Relaxed structures: PbHCl

One point defect at a time was put into PbHCl: H vacancy; Cl vacancy; F interstitial. The perfect cell has 24 atoms. Its lattice was held, and the atoms relaxed.

PbHCl (P63/mmc), relaxed in PBEsol (Quantum ESPRESSO):
{"group": "P6_3/mmc", "cell": {"a": 3.924, "c": 8.524}, "sites": [["Cl", "2a", 0, 0, 0], ["H", "2d", "1/3", "2/3", 0.75], ["Pb", "2c", "1/3", "2/3", 0.25]]}

A neutral H vacancy in PbHCl (P63/mmc), 24-atom cell, relaxed in PBEsol (Quantum ESPRESSO):
{"group": "P-6m2", "cell": {"a": 7.849, "c": 8.524}, "sites": [["Cl", "2h", "1/3", "2/3", 0.249], ["Cl", "6n", 0.3339, 0.1669, 0.2469], ["H", "1f", "2/3", "1/3", 0.5], ["H", "3j", 0.011, 0.5055, 0], ["H", "3k", 0.1661, 0.3322, 0.5], ["Pb", "1b", 0, 0, 0.5], ["Pb", "1e", "2/3", "1/3", 0], ["Pb", "3j", 0.1717, 0.3435, 0], ["Pb", "3k", 0.5007, 0.0015, 0.5]]}

A neutral Cl vacancy in PbHCl (P63/mmc), 24-atom cell, relaxed in PBEsol (Quantum ESPRESSO):
{"group": "P-3m1", "cell": {"a": 7.849, "c": 8.524}, "sites": [["Cl", "1b", 0, 0, 0.5], ["Cl", "3e", 0, 0.5, 0], ["Cl", "3f", 0, 0.5, 0.5], ["H", "2d", "1/3", "2/3", 0.7592], ["H", "6i", 0.1616, 0.3232, 0.2241], ["Pb", "2d", "1/3", "2/3", 0.2411], ["Pb", "6i", 0.1682, 0.3365, 0.7458]]}

A neutral F interstitial in PbHCl (P63/mmc), 24-atom cell, relaxed in PBEsol (Quantum ESPRESSO):
25
Lattice="7.8489 0 0 -3.9244 6.7973 0 0 0 8.5239" pbc="T T T"
Cl 3.822 0.009 0.025
Cl 2.322 3.466 0.066
Cl 5.549 3.56 0.104
Cl 3.98 6.405 0.067
H -0.073 2.293 1.302
Pb 2.024 1.081 2.107
Pb -0.026 4.567 2.116
H 1.911 5.634 2.138
Pb 5.865 1.04 2.214
H -1.925 5.688 2.24
H 3.906 2.101 2.271
Pb 3.922 4.543 2.345
Cl 1.795 3.429 4.208
Cl 3.788 6.753 4.228
Cl -1.838 3.308 4.282
Cl 0.086 6.711 4.35
H 1.65 2.076 5.238
F 1.706 1.372 5.998
H 4.001 4.457 6.254
Pb -1.833 5.439 6.327
Pb 4.272 2.214 6.395
Pb 2.125 5.579 6.447
H 6.058 1.109 6.666
H -0.02 4.356 6.657
Pb -0.085 2.308 7.587
